Relaxed crystal structures

RbMgCoF6 (Imma), relaxed in r2SCAN:
{"group": "Imma", "cell": {"a": 7.11, "b": 6.979, "c": 10.03}, "sites": [["Rb", "4e", 0, 0.25, 0.6194], ["Mg", "4c", 0.25, 0.25, 0.25], ["Co", "4a", 0, 0, 0], ["F", "4e", 0, 0.25, 0.3274], ["F", "4e", 0, 0.25, 0.9387], ["F", "16j", 0.1851, 0.0429, 0.1227]]}

Rb2MoF5 (P4/mmm), relaxed in r2SCAN:
{"group": "P4/mmm", "cell": {"a": 6.303, "c": 4.092}, "sites": [["Rb", "2e", 0, 0.5, 0.5], ["Mo", "1a", 0, 0, 0], ["F", "1b", 0, 0, 0.5], ["F", "4j", 0.2284, 0.2284, 0]]}

Rb2TcOF4 (P4/mmm), relaxed in r2SCAN:
{"group": "P4/mmm", "cell": {"a": 6.276, "c": 3.829}, "sites": [["Rb", "2e", 0, 0.5, 0.5], ["Tc", "1a", 0, 0, 0], ["O", "1b", 0, 0, 0.5], ["F", "4j", 0.224, 0.224, 0]]}

Rb2CrF5 (Cmcm), relaxed in r2SCAN:
{"group": "Cmcm", "cell": {"a": 8.842, "b": 11.602, "c": 5.801}, "sites": [["Rb", "8g", 0.2466, 0.858, 0.25], ["Cr", "4c", 0, 0.1174, 0.25], ["F", "4a", 0, 0, 0], ["F", "8f", 0, 0.2319, 0.0235], ["F", "8g", 0.2144, 0.1101, 0.25]]}

Rb2TcOF4 (Cmcm), relaxed in r2SCAN:
{"group": "Cmcm", "cell": {"a": 8.754, "b": 11.868, "c": 5.809}, "sites": [["Rb", "8g", 0.2495, 0.8559, 0.25], ["Tc", "4c", 0, 0.1023, 0.25], ["O", "4a", 0, 0, 0], ["F", "8f", 0, 0.2297, 0.0227], ["F", "8g", 0.227, 0.1098, 0.25]]}

Rb2TcOF4 (Cmcm), relaxed in r2SCAN:
{"group": "Cmcm", "cell": {"a": 8.762, "b": 11.841, "c": 5.879}, "sites": [["Rb", "8g", 0.2446, 0.8586, 0.25], ["Tc", "4c", 0, 0.1078, 0.25], ["O", "4a", 0, 0, 0], ["F", "8f", 0, 0.2332, 0.023], ["F", "8g", 0.2253, 0.1122, 0.25]]}

Rb2TcOF4 (P4/mmm), relaxed in r2SCAN:
{"group": "P4/mmm", "cell": {"a": 6.217, "c": 3.922}, "sites": [["Rb", "2e", 0, 0.5, 0.5], ["Tc", "1a", 0, 0, 0], ["O", "1b", 0, 0, 0.5], ["F", "4j", 0.2249, 0.2249, 0]]}

Rb2ReOF4 (Cmcm), relaxed in r2SCAN:
{"group": "Cmcm", "cell": {"a": 8.757, "b": 11.874, "c": 5.855}, "sites": [["Rb", "8g", 0.2484, 0.8562, 0.25], ["Re", "4c", 0, 0.102, 0.25], ["O", "4a", 0, 0, 0], ["F", "8f", 0, 0.2303, 0.0224], ["F", "8g", 0.2286, 0.1107, 0.25]]}

RbRuOF4 (P4/mmm), relaxed in r2SCAN:
{"group": "P4/mmm", "cell": {"a": 5.761, "c": 3.688}, "sites": [["Rb", "1d", 0.5, 0.5, 0.5], ["Ru", "1a", 0, 0, 0], ["O", "1b", 0, 0, 0.5], ["F", "4j", 0.2334, 0.2334, 0]]}

RbAgAlF6 (Imma), relaxed in r2SCAN:
{"group": "Imma", "cell": {"a": 7.279, "b": 7.198, "c": 10.049}, "sites": [["Rb", "4e", 0, 0.25, 0.658], ["Ag", "4c", 0.25, 0.25, 0.25], ["Al", "4a", 0, 0, 0], ["F", "4e", 0, 0.25, 0.3457], ["F", "4e", 0, 0.25, 1.0182], ["F", "16j", 0.1741, -0.014, 0.1264]]}

Rb2TcOF4 (Immm), relaxed in r2SCAN:
{"group": "Immm", "cell": {"a": 6.021, "b": 12.253, "c": 8.5}, "sites": [["Rb", "8l", 0, 0.3457, 0.2617], ["Tc", "4g", 0, 0.0992, 0], ["O", "4e", 0.25, 0, 0], ["F", "8n", 0.2178, 0.2257, 0], ["F", "8l", 0, 0.116, 0.2296]]}

Rb2TcOF4 (Cmc21), relaxed in r2SCAN:
{"group": "Cmc2_1", "cell": {"a": 8.842, "b": 11.952, "c": 6.077}, "sites": [["Rb", "8b", 0.2446, 0.8555, 0.25], ["Tc", "4a", 0, 0.1225, 0.2455], ["O", "4a", 0, 0.2239, 0.0275], ["F", "4a", 0, -0.0075, 0.0294], ["F", "4a", 0, 0.2378, 0.4751], ["F", "8b", 0.2234, 0.111, 0.2578]]}
